Relaxed structures from a DFT study of these cases:
- O in place of one Ni atom 0.2 Å below the Al/Ni-terminated NiAl(110) surface
- O in place of one Ni atom 2.1 Å below the Al/Ni-terminated NiAl(110) surface
- O in place of one Ni atom 4.2 Å below the Al/Ni-terminated NiAl(110) surface

They can include metastable forms, forms that only their symmetry keeps from distorting, and reference structures, such as a clean host or a free molecule. Many lattices were held, and may come from another functional. Learned potentials proposed many of the starting structures, and made any amorphous part.

A slab (36 Al, 35 Ni and 1 O atoms), relaxed in rev-vdW-DF2 with the first 24 atoms held:
72
Lattice="8.6358 0 0 -2.8786 8.1419 0 0 0 23.7" pbc="T T F"
Ni 0 0 5.5
Al 6.237 0.678 5.5
Ni 3.838 1.357 5.5
Al 1.439 2.035 5.5
Ni -0.96 2.714 5.5
Al 5.277 3.392 5.5
Ni 2.879 4.071 5.5
Al 0.48 4.75 5.5
Ni -1.919 5.428 5.5
Al 4.318 6.106 5.5
Ni 1.919 6.785 5.5
Al -0.48 7.463 5.5
Al 4.318 0 7.535
Ni 1.919 0.678 7.535
Al -0.48 1.357 7.535
Ni 5.757 2.035 7.535
Al 3.358 2.714 7.535
Ni 0.959 3.392 7.535
Al -1.439 4.071 7.535
Ni 4.798 4.75 7.535
Al 2.399 5.428 7.535
Ni 0 6.106 7.535
Al -2.399 6.785 7.535
Ni 3.838 7.463 7.535
Ni 0 0 9.562
Al 6.239 0.681 9.565
Ni 3.834 1.351 9.556
Al 1.436 2.042 9.576
Ni 7.671 2.719 9.564
Al 5.273 3.389 9.562
Ni 2.879 4.076 9.568
Al 0.479 4.755 9.58
Ni -1.916 5.423 9.559
Al 4.32 6.108 9.562
Ni 1.924 6.787 9.563
Al -0.476 7.451 9.57
Al 4.318 0.001 11.587
Ni 1.933 0.655 11.579
Al -0.479 1.363 11.593
Ni 5.755 2.039 11.606
Al 3.349 2.718 11.589
Ni 0.938 3.425 11.63
Al 7.196 4.067 11.599
Ni 4.801 4.744 11.599
Al 2.403 5.422 11.601
Al -2.394 6.786 11.586
Ni 3.839 7.465 11.604
Ni 0.007 6.103 11.665
Al 6.25 0.69 13.642
Ni 3.848 1.355 13.586
Al 1.451 2.01 13.557
Ni -0.943 2.746 13.645
Al 5.266 3.392 13.628
Ni 6.688 5.412 13.588
Al 4.312 6.103 13.628
Ni 1.939 6.788 13.584
Ni 5.746 8.127 13.59
Ni 2.867 4.088 13.654
Al -0.476 7.434 13.706
Al 0.468 4.79 13.758
Ni 1.902 0.734 15.528
Ni 5.82 2.105 15.574
Ni 1.079 3.059 15.596
Ni 4.85 4.771 15.592
Ni 3.725 7.415 15.583
Al 4.303 0.077 15.692
Al -1.357 4.17 15.707
Al 2.29 5.422 15.715
Al 6.193 6.84 15.698
Al 8.112 1.268 15.785
Al 3.446 2.71 15.8
O 0.424 4.912 15.833

A slab (36 Al, 35 Ni and 1 O atoms), relaxed in rev-vdW-DF2 with the first 24 atoms held:
72
Lattice="8.6358 0 0 -2.8786 8.1419 0 0 0 23.7" pbc="T T F"
Ni 0 0 5.5
Al 6.237 0.678 5.5
Ni 3.838 1.357 5.5
Al 1.439 2.035 5.5
Ni -0.96 2.714 5.5
Al 5.277 3.392 5.5
Ni 2.879 4.071 5.5
Al 0.48 4.75 5.5
Ni -1.919 5.428 5.5
Al 4.318 6.106 5.5
Ni 1.919 6.785 5.5
Al -0.48 7.463 5.5
Al 4.318 0 7.535
Ni 1.919 0.678 7.535
Al -0.48 1.357 7.535
Ni 5.757 2.035 7.535
Al 3.358 2.714 7.535
Ni 0.959 3.392 7.535
Al -1.439 4.071 7.535
Ni 4.798 4.75 7.535
Al 2.399 5.428 7.535
Ni 0 6.106 7.535
Al -2.399 6.785 7.535
Ni 3.838 7.463 7.535
Al 6.24 0.68 9.563
Ni 3.843 1.358 9.552
Al 1.44 2.034 9.579
Ni -0.958 2.715 9.558
Al 5.277 3.393 9.565
Ni 2.879 4.07 9.564
Al 0.478 4.753 9.573
Ni -1.916 5.432 9.566
Al 4.317 6.106 9.564
Ni 1.917 6.787 9.56
Al -0.479 7.461 9.575
Ni 5.755 8.137 9.569
Al 4.31 0.011 11.584
Ni 1.933 0.655 11.617
Al -0.476 1.353 11.594
Ni 5.758 2.031 11.597
Al 3.353 2.711 11.601
Ni 0.945 3.414 11.615
Al 7.192 4.071 11.59
Ni 4.787 4.748 11.598
Al 2.399 5.417 11.59
Ni -0.011 6.104 11.64
Al 6.231 6.788 11.609
Ni 3.833 7.465 11.596
Ni 1.926 6.793 13.532
Ni 8.616 0.005 13.648
Al 6.238 0.681 13.635
Ni 3.832 1.332 13.644
Al 1.441 2.035 13.583
Ni -0.948 2.723 13.6
Al 5.269 3.387 13.606
Ni 6.712 5.414 13.603
Al 4.316 6.109 13.641
Ni 2.873 4.091 13.653
Al 0.47 4.794 13.725
Al -0.475 7.422 13.726
Ni 1.875 0.77 15.543
Ni 5.744 2.058 15.532
Ni 0.988 3.299 15.536
Ni 4.876 4.738 15.547
Ni 3.868 7.488 15.587
Al -1.398 4.051 15.712
Al -2.374 6.809 15.709
Al 4.213 0.059 15.79
Al 8.133 1.366 15.779
Al 3.387 2.732 15.832
Al 2.384 5.313 15.792
O 2.171 6.87 16.624

A slab (36 Al, 35 Ni and 1 O atoms), relaxed in rev-vdW-DF2 with the first 24 atoms held:
72
Lattice="8.6358 0 0 -2.8786 8.1419 0 0 0 23.7" pbc="T T F"
Ni 0 0 5.5
Al 6.237 0.678 5.5
Ni 3.838 1.357 5.5
Al 1.439 2.035 5.5
Ni -0.96 2.714 5.5
Al 5.277 3.392 5.5
Ni 2.879 4.071 5.5
Al 0.48 4.75 5.5
Ni -1.919 5.428 5.5
Al 4.318 6.106 5.5
Ni 1.919 6.785 5.5
Al -0.48 7.463 5.5
Al 4.318 0 7.535
Ni 1.919 0.678 7.535
Al -0.48 1.357 7.535
Ni 5.757 2.035 7.535
Al 3.358 2.714 7.535
Ni 0.959 3.392 7.535
Al -1.439 4.071 7.535
Ni 4.798 4.75 7.535
Al 2.399 5.428 7.535
Ni 0 6.106 7.535
Al -2.399 6.785 7.535
Ni 3.838 7.463 7.535
Al 4.317 6.11 9.55
Al 6.232 0.679 9.57
Ni 3.827 1.373 9.582
Al 1.439 2.029 9.557
Ni -0.949 2.711 9.567
Al 5.284 3.387 9.558
Ni 2.883 4.074 9.601
Al 0.482 4.755 9.55
Ni 6.711 5.429 9.568
Ni 1.926 6.779 9.554
Al -0.475 7.465 9.573
Ni 5.756 8.138 9.565
Ni 0.905 3.37 11.546
Ni 4.854 4.774 11.547
Ni 1.912 0.717 11.612
Al 8.144 1.345 11.593
Ni 5.745 2.066 11.615
Al 3.348 2.759 11.65
Al 7.194 4.072 11.592
Al 2.406 5.414 11.632
Ni 0.021 6.078 11.598
Al -2.373 6.798 11.598
Ni 3.855 7.435 11.59
Al 1.448 8.131 11.567
Ni 0.028 0.019 13.61
Al 6.299 0.674 13.634
Al 1.482 2.115 13.646
Ni -0.945 2.735 13.607
O 3.277 2.975 13.6
Al 0.508 4.745 13.636
Ni 6.685 5.404 13.616
Al 4.301 6.088 13.627
Ni 1.917 6.813 13.603
Al -0.504 7.415 13.636
Ni 3.941 1.086 13.671
Al 5.21 3.412 13.656
Ni 1.943 0.701 15.545
Ni 5.746 2.026 15.567
Ni 0.895 3.387 15.639
Ni 4.833 4.804 15.634
Ni 0.006 6.063 15.579
Ni 3.856 7.423 15.562
Al 3.337 2.788 15.685
Al 2.396 5.414 15.739
Al 8.149 1.326 15.755
Al 7.175 4.061 15.766
Al -2.365 6.812 15.755
Al 1.455 8.097 15.823

A slab (36 Al, 35 Ni and 1 O atoms), relaxed in rev-vdW-DF2 with the first 24 atoms held:
72
Lattice="8.6358 0 0 -2.8786 8.1419 0 0 0 23.7" pbc="T T F"
Ni 0 0 5.5
Al 6.237 0.678 5.5
Ni 3.838 1.357 5.5
Al 1.439 2.035 5.5
Ni -0.96 2.714 5.5
Al 5.277 3.392 5.5
Ni 2.879 4.071 5.5
Al 0.48 4.75 5.5
Ni -1.919 5.428 5.5
Al 4.318 6.106 5.5
Ni 1.919 6.785 5.5
Al -0.48 7.463 5.5
Al 4.318 0 7.535
Ni 1.919 0.678 7.535
Al -0.48 1.357 7.535
Ni 5.757 2.035 7.535
Al 3.358 2.714 7.535
Ni 0.959 3.392 7.535
Al -1.439 4.071 7.535
Ni 4.798 4.75 7.535
Al 2.399 5.428 7.535
Ni 0 6.106 7.535
Al -2.399 6.785 7.535
Ni 3.838 7.463 7.535
Al 1.453 2.007 9.534
Al 0.473 4.779 9.539
Al 6.228 0.679 9.584
Ni 3.831 1.371 9.581
Ni -0.951 2.707 9.573
Al 5.283 3.386 9.559
Ni 2.889 4.074 9.598
Ni 6.696 5.44 9.567
Al 4.312 6.111 9.556
Ni 1.926 6.774 9.578
Al -0.473 7.465 9.579
Ni 5.749 8.129 9.564
Ni 0.788 3.321 11.388
Ni 4.856 4.78 11.549
Al 4.327 0.001 11.597
Ni 1.942 0.703 11.631
Al 8.128 1.324 11.611
Ni 5.716 2.064 11.637
Al 7.184 4.081 11.608
Ni 0.036 6.108 11.638
Al -2.367 6.805 11.607
Ni 3.846 7.418 11.626
Al 3.353 2.763 11.673
Al 2.422 5.39 11.673
O 2.099 3.798 12.861
Ni 0.037 0.021 13.623
Al 6.279 0.691 13.644
Ni 3.895 1.295 13.626
Ni -0.934 2.734 13.641
Ni -1.882 5.422 13.621
Al 4.339 6.083 13.641
Ni 1.927 6.869 13.63
Al 1.492 2.102 13.659
Al 5.261 3.422 13.653
Al 0.563 4.734 13.665
Al -0.461 7.469 13.655
Ni 1.963 0.748 15.556
Ni 5.771 2.058 15.568
Ni 4.849 4.786 15.599
Ni 0.073 6.087 15.566
Ni 3.875 7.441 15.551
Ni 0.938 3.374 15.677
Al 4.354 0.011 15.78
Al -0.473 1.342 15.767
Al 3.393 2.766 15.755
Al -1.418 4.083 15.777
Al 2.45 5.409 15.753
Al -2.335 6.819 15.763

A slab (36 Al, 35 Ni and 1 O atoms), relaxed in rev-vdW-DF2 with the first 24 atoms held:
72
Lattice="8.6358 0 0 -2.8786 8.1419 0 0 0 23.7" pbc="T T F"
Ni 0 0 5.5
Al 6.237 0.678 5.5
Ni 3.838 1.357 5.5
Al 1.439 2.035 5.5
Ni -0.96 2.714 5.5
Al 5.277 3.392 5.5
Ni 2.879 4.071 5.5
Al 0.48 4.75 5.5
Ni -1.919 5.428 5.5
Al 4.318 6.106 5.5
Ni 1.919 6.785 5.5
Al -0.48 7.463 5.5
Al 4.318 0 7.535
Ni 1.919 0.678 7.535
Al -0.48 1.357 7.535
Ni 5.757 2.035 7.535
Al 3.358 2.714 7.535
Ni 0.959 3.392 7.535
Al -1.439 4.071 7.535
Ni 4.798 4.75 7.535
Al 2.399 5.428 7.535
Ni 0 6.106 7.535
Al -2.399 6.785 7.535
Ni 3.838 7.463 7.535
Al 6.233 0.679 9.566
Ni 3.832 1.369 9.569
Al 1.441 2.03 9.561
Ni -0.951 2.722 9.563
Al 5.275 3.391 9.559
Ni 2.876 4.072 9.58
Al 0.481 4.758 9.563
Ni 6.711 5.427 9.569
Al 4.317 6.105 9.557
Ni 1.931 6.773 9.562
Al -0.475 7.463 9.578
Ni 5.758 8.136 9.558
Ni 1.923 0.705 11.617
Al 8.141 1.349 11.579
Ni 5.725 2.048 11.592
Al 3.344 2.748 11.645
Ni 0.93 3.381 11.574
Al 7.191 4.075 11.603
Ni 4.814 4.76 11.582
Al 2.404 5.392 11.646
Ni 0.025 6.089 11.624
Al -2.383 6.788 11.599
Ni 3.834 7.437 11.586
Al 1.434 8.137 11.583
Ni -0.003 0.018 13.593
Al 6.245 0.679 13.579
Ni 3.853 1.323 13.635
Al 1.464 2.086 13.627
Ni 7.674 2.702 13.589
Al 5.243 3.396 13.625
Al 0.509 4.726 13.641
Al 4.292 6.081 13.612
Ni 1.908 6.819 13.635
Al -0.498 7.453 13.619
Ni 6.676 5.408 13.651
Ni 1.91 0.689 15.535
Ni 5.764 1.994 15.505
Ni 3.813 7.474 15.498
Ni 0.836 3.325 15.584
Ni 4.9 4.809 15.594
Ni -0.021 6.106 15.55
Al 7.193 4.054 15.738
Al -2.395 6.832 15.733
Al 8.131 1.316 15.754
Al 3.377 2.575 15.805
Al 2.302 5.537 15.801
Al 1.431 8.137 15.807
O 3.247 4.205 16.52

A slab (36 Al, 35 Ni and 1 O atoms), relaxed in rev-vdW-DF2 with the first 24 atoms held:
72
Lattice="8.6358 0 0 -2.8786 8.1419 0 0 0 23.7" pbc="T T F"
Ni 0 0 5.5
Al 6.237 0.678 5.5
Ni 3.838 1.357 5.5
Al 1.439 2.035 5.5
Ni -0.96 2.714 5.5
Al 5.277 3.392 5.5
Ni 2.879 4.071 5.5
Al 0.48 4.75 5.5
Ni -1.919 5.428 5.5
Al 4.318 6.106 5.5
Ni 1.919 6.785 5.5
Al -0.48 7.463 5.5
Al 4.318 0 7.535
Ni 1.919 0.678 7.535
Al -0.48 1.357 7.535
Ni 5.757 2.035 7.535
Al 3.358 2.714 7.535
Ni 0.959 3.392 7.535
Al -1.439 4.071 7.535
Ni 4.798 4.75 7.535
Al 2.399 5.428 7.535
Ni 0 6.106 7.535
Al -2.399 6.785 7.535
Ni 3.838 7.463 7.535
Ni 2.682 3.992 9.396
Ni -1.865 5.459 9.516
Al 6.24 0.677 9.557
Ni 3.856 1.376 9.588
Al 1.4 1.994 9.586
Ni 7.63 2.734 9.588
Al 5.271 3.436 9.627
Al 0.453 4.759 9.587
Al 4.339 6.072 9.629
Ni 1.948 6.785 9.594
Al -0.453 7.483 9.577
Ni 5.754 8.099 9.585
O 4.041 4.481 10.79
Al 4.329 0.002 11.607
Ni 1.948 0.693 11.624
Al -0.444 1.371 11.603
Ni 5.802 1.975 11.607
Al 3.415 2.776 11.623
Ni 0.993 3.413 11.642
Al 7.178 4.094 11.61
Al 2.485 5.418 11.624
Ni 0.019 6.106 11.618
Al -2.39 6.765 11.61
Ni 3.839 7.54 11.613
Ni 3.873 1.401 13.613
Ni -0.941 2.733 13.609
Al 5.305 3.428 13.609
Ni -1.881 5.449 13.634
Al 4.359 6.097 13.613
Ni 1.976 6.775 13.615
Al -0.43 7.483 13.648
Ni -2.847 8.135 13.617
Al 6.266 0.687 13.663
Al 1.452 2.039 13.659
Ni 2.87 4.065 13.704
Al 0.503 4.757 13.657
Ni 4.821 4.755 15.546
Ni 1.951 0.687 15.577
Ni 5.784 2.06 15.562
Ni 0.984 3.404 15.595
Ni 0.025 6.116 15.574
Ni 3.875 7.464 15.57
Al 4.355 0.01 15.763
Al -0.455 1.367 15.769
Al 3.392 2.716 15.789
Al -1.414 4.082 15.781
Al 2.423 5.448 15.794
Al -2.372 6.792 15.77

A slab (36 Al, 35 Ni and 1 O atoms), relaxed in rev-vdW-DF2 with the first 24 atoms held:
72
Lattice="8.6358 0 0 -2.8786 8.1419 0 0 0 23.7" pbc="T T F"
Ni 0 0 5.5
Al 6.237 0.678 5.5
Ni 3.838 1.357 5.5
Al 1.439 2.035 5.5
Ni -0.96 2.714 5.5
Al 5.277 3.392 5.5
Ni 2.879 4.071 5.5
Al 0.48 4.75 5.5
Ni -1.919 5.428 5.5
Al 4.318 6.106 5.5
Ni 1.919 6.785 5.5
Al -0.48 7.463 5.5
Al 4.318 0 7.535
Ni 1.919 0.678 7.535
Al -0.48 1.357 7.535
Ni 5.757 2.035 7.535
Al 3.358 2.714 7.535
Ni 0.959 3.392 7.535
Al -1.439 4.071 7.535
Ni 4.798 4.75 7.535
Al 2.399 5.428 7.535
Ni 0 6.106 7.535
Al -2.399 6.785 7.535
Ni 3.838 7.463 7.535
Al 6.229 0.698 9.526
Ni 2.832 4.051 9.518
Ni -1.87 5.45 9.517
Ni 3.827 1.387 9.561
Al 1.419 2.021 9.575
Ni 7.665 2.74 9.565
Al 5.272 3.414 9.6
Al 0.484 4.751 9.571
Al 4.334 6.06 9.618
Ni 1.94 6.756 9.575
Al -0.463 7.474 9.571
Ni 5.763 8.103 9.571
Al 4.263 0.004 11.599
Ni 1.896 0.658 11.617
Al -0.452 1.397 11.6
Ni 5.76 2.021 11.598
Al 3.377 2.733 11.599
Ni 0.991 3.414 11.612
Al 7.168 4.076 11.599
Al 2.467 5.405 11.608
O 4.413 5.86 11.598
Ni -0.009 6.085 11.616
Al 6.207 6.715 11.607
Ni 3.731 7.743 11.602
Ni 3.821 1.388 13.62
Al 1.415 2.023 13.648
Ni -0.971 2.745 13.621
Al 5.273 3.409 13.597
Al 4.336 6.058 13.575
Ni 1.936 6.764 13.61
Ni 5.764 8.112 13.612
Al 6.228 0.701 13.682
Ni 2.84 4.037 13.678
Al 0.49 4.752 13.659
Ni -1.867 5.434 13.676
Al -0.465 7.471 13.655
Ni 4.796 4.749 15.521
Ni 3.856 7.425 15.531
Ni 1.917 0.683 15.584
Ni 5.746 2.062 15.57
Ni 0.959 3.385 15.587
Ni 0.004 6.111 15.589
Al 4.328 0.003 15.76
Al 8.144 1.355 15.755
Al 3.361 2.711 15.786
Al -1.438 4.068 15.794
Al 2.402 5.43 15.776
Al 6.235 6.782 15.766
